Relaxed structures: Fm-3m Ca(111) on P63mc AlN(10-10)

8 cells of Ca(111) on 7 of AlN(10-10), with [21-3] along [1-21-6]; the film is strained by +2.9% and −1.9% in the plane and −0.1% along its normal. The learned potential PET-MAD placed the film on the substrate, for up to three pairs of terminations. DFT then relaxed up to 6 Å on each side of the interface, with the rest of the substrate held and the rest of the film rigid, and the same atoms of each slab alone.

The interface (Al98Ca32N98), relaxed in r2SCAN+rVV10:
228
Lattice="3.1016 9.9436 0 -9.3047 4.9718 0 0 0 43.2" pbc="T T F"
N -3.103 3.088 7.258
N -0.002 3.088 7.258
N -6.205 8.06 7.258
N -3.103 8.06 7.258
N -0.002 8.06 7.258
N -6.205 13.031 7.258
N -3.103 13.031 7.258
Al -6.206 4.838 7.454
Al -3.104 4.838 7.454
Al -0.003 4.838 7.454
Al -6.206 9.81 7.454
Al -3.104 9.81 7.454
Al -0.003 9.81 7.454
Al -6.206 14.782 7.454
Al -4.653 2.504 8.024
Al -1.552 2.504 8.024
Al -7.755 7.476 8.024
Al -4.653 7.476 8.024
Al -1.552 7.476 8.024
Al 1.55 7.476 8.024
Al -4.653 12.448 8.024
N -7.756 5.576 8.087
N -4.655 5.576 8.087
N -1.553 5.576 8.087
N 1.548 5.576 8.087
N -4.655 10.548 8.087
N -1.553 10.548 8.087
N 1.548 10.548 8.087
N -4.653 3.065 9.897
N -1.552 3.065 9.897
Al -7.755 4.949 9.933
Al -4.653 4.949 9.933
Al -1.552 4.949 9.933
N -7.755 8.037 9.897
N -4.654 8.037 9.897
N -1.552 8.037 9.897
N 1.55 8.037 9.897
Al -7.755 9.921 9.933
Al -4.654 9.921 9.933
Al -1.552 9.921 9.933
Al 1.55 9.921 9.933
N -4.653 13.008 9.897
N -0.002 0.586 10.783
Al -3.103 2.49 10.78
Al -0.001 2.49 10.78
N -6.205 5.558 10.783
N -3.103 5.558 10.783
N -0.002 5.558 10.783
Al -6.204 7.461 10.78
Al -3.103 7.461 10.78
Al -0.001 7.461 10.78
N -6.205 10.53 10.783
N -3.103 10.53 10.783
N -0.002 10.53 10.783
Al -6.204 12.433 10.78
Al -3.103 12.433 10.78
N -3.102 3.066 12.578
N 0 3.066 12.578
Al -6.203 4.963 12.578
Al -3.102 4.963 12.578
Al 0 4.963 12.578
N -6.203 8.038 12.578
N -3.102 8.038 12.578
N 0 8.038 12.578
Al -6.203 9.935 12.578
Al -3.102 9.935 12.578
Al 0 9.935 12.578
N -6.203 13.01 12.578
N -3.102 13.01 12.578
Al -6.203 14.907 12.578
Al -1.551 2.478 13.473
N -7.754 5.552 13.473
N -4.652 5.552 13.473
N -1.551 5.552 13.473
N 1.551 5.552 13.473
Al -7.754 7.449 13.473
Al -4.652 7.449 13.473
Al -1.551 7.449 13.473
Al 1.551 7.449 13.473
N -4.652 10.524 13.473
N -1.551 10.524 13.473
N 1.551 10.524 13.473
Al -4.652 12.421 13.473
Al -1.551 12.421 13.473
N -4.652 3.066 15.264
N -1.551 3.066 15.264
Al -7.754 4.963 15.264
Al -4.652 4.963 15.264
Al -1.551 4.963 15.264
N -7.754 8.038 15.264
N -4.652 8.038 15.264
N -1.551 8.038 15.264
N 1.551 8.038 15.264
Al -7.754 9.935 15.264
Al -4.652 9.935 15.264
Al -1.551 9.935 15.264
Al 1.551 9.935 15.264
N -4.652 13.01 15.264
N 0 0.58 16.159
Al -3.102 2.478 16.159
Al 0 2.478 16.159
N -6.203 5.552 16.159
N -3.102 5.552 16.159
N 0 5.552 16.159
Al -6.203 7.449 16.159
Al -3.102 7.449 16.159
Al 0 7.449 16.159
N -6.203 10.524 16.159
N -3.102 10.524 16.159
N 0 10.524 16.159
Al -6.203 12.421 16.159
Al -3.102 12.421 16.159
N -3.102 3.066 17.95
N 0 3.066 17.95
Al -6.203 4.963 17.95
Al -3.102 4.963 17.95
Al 0 4.963 17.95
N -6.203 8.038 17.95
N -3.102 8.038 17.95
N 0 8.038 17.95
Al -6.203 9.935 17.95
Al -3.102 9.935 17.95
Al 0 9.935 17.95
N -6.203 13.01 17.95
N -3.102 13.01 17.95
Al -6.203 14.907 17.95
Al -1.551 2.478 18.845
N -7.754 5.552 18.845
N -4.652 5.552 18.845
N -1.551 5.552 18.845
N 1.551 5.552 18.845
Al -7.754 7.449 18.845
Al -4.652 7.449 18.845
Al -1.551 7.449 18.845
Al 1.551 7.449 18.845
N -4.652 10.524 18.845
N -1.551 10.524 18.845
N 1.551 10.524 18.845
Al -4.652 12.421 18.845
Al -1.551 12.421 18.845
N -4.662 3.064 20.632
N -1.549 3.064 20.639
Al -7.765 4.963 20.645
Al -4.664 4.963 20.623
Al -1.544 4.964 20.625
N -4.652 8.041 20.639
N -1.541 8.04 20.645
N 1.543 8.039 20.65
Al -7.754 9.939 20.635
Al -4.647 9.936 20.634
Al -1.551 9.932 20.639
Al 1.554 9.932 20.645
N -4.657 13.009 20.636
N -7.751 8.037 20.651
Al 0 2.448 21.533
Al -3.111 2.478 21.513
N -6.206 5.563 21.52
N -3.104 5.56 21.488
N -0.002 5.565 21.522
Al -3.098 7.453 21.523
N -6.197 10.536 21.513
N -3.099 10.507 21.547
N -0.001 10.529 21.537
Al -6.206 12.435 21.546
Al -3.112 12.402 21.522
N -0.008 0.558 21.566
Al -6.192 7.456 21.551
Al 0.001 7.461 21.57
N -3.141 3.094 23.306
N -0.016 3.054 23.316
Al 0 4.941 23.287
Al -6.22 4.958 23.292
Al -3.114 4.989 23.252
N -3.087 8.005 23.329
Al -6.182 9.971 23.291
Al 0 9.979 23.332
N -3.12 13.008 23.299
N -6.15 8.062 23.37
N -0.001 8.059 23.408
Al -3.1 9.905 23.352
Al 3.087 9.937 23.415
N -6.21 12.998 23.357
Al -1.606 2.513 24.201
N -4.657 5.488 24.231
N -1.56 5.5 24.225
N 1.552 5.476 24.225
N -7.746 5.576 24.248
Al -7.74 7.47 24.221
Al -1.577 12.413 24.204
Al -4.595 7.373 24.282
Al -1.577 7.381 24.268
Al 1.576 7.372 24.312
N -4.642 10.499 24.282
N -1.559 10.522 24.293
N 1.531 10.561 24.325
Al -4.647 12.407 24.252
Ca -3.129 4.769 26.072
Ca -6.337 5.356 26.141
Ca -6.117 9.429 26.082
Ca 0.084 9.525 26.135
Ca 0.061 5.278 26.157
Ca -3.051 10.671 26.252
Ca -0.191 1.375 26.418
Ca -6.049 12.813 27.197
Ca -3.334 7.436 28.544
Ca -7.284 7.863 29.33
Ca -1.835 3.597 29.452
Ca -5.777 4.064 29.516
Ca 0.495 6.734 29.546
Ca -1.008 10.42 29.691
Ca -4.919 10.798 29.825
Ca 2.805 9.89 29.914
Ca -0.171 2.068 32.786
Ca -4.048 2.689 32.786
Ca -1.722 5.797 32.786
Ca -5.599 6.418 32.786
Ca 0.604 8.904 32.786
Ca -3.273 9.525 32.786
Ca -7.15 10.147 32.786
Ca -4.824 13.254 32.786
Ca -0.097 4.31 35.898
Ca -3.974 4.931 35.898
Ca -7.851 5.553 35.898
Ca 2.229 7.417 35.898
Ca -1.647 8.039 35.898
Ca -5.524 8.66 35.898
Ca 0.679 11.146 35.898
Ca -3.198 11.767 35.898

The strained slab of Fm-3m Ca(111) alone (Ca32), relaxed in r2SCAN+rVV10:
32
Lattice="3.1016 9.9436 0 -9.3047 4.9718 0 0 0 23.04" pbc="T T F"
Ca -1.98 1.234 6.818
Ca 0.346 4.333 6.822
Ca -3.523 4.959 6.82
Ca -7.408 5.574 6.819
Ca -1.193 8.062 6.821
Ca -5.073 8.678 6.822
Ca -2.759 11.792 6.816
Ca -6.63 12.407 6.817
Ca -1.881 3.472 9.931
Ca -5.759 4.095 9.927
Ca 0.443 6.578 9.93
Ca -3.432 7.203 9.934
Ca -7.308 7.821 9.932
Ca 2.765 9.686 9.929
Ca -1.109 10.311 9.93
Ca -4.986 10.932 9.929
Ca -0.214 1.991 13.113
Ca -4.091 2.613 13.113
Ca -1.765 5.72 13.113
Ca -5.642 6.342 13.113
Ca 0.562 8.828 13.113
Ca -3.315 9.449 13.113
Ca -7.192 10.071 13.113
Ca -4.866 13.178 13.113
Ca -0.139 4.233 16.224
Ca -4.016 4.855 16.224
Ca -7.893 5.476 16.224
Ca 2.187 7.341 16.224
Ca -1.69 7.962 16.224
Ca -5.567 8.584 16.224
Ca 0.636 11.069 16.224
Ca -3.241 11.691 16.224
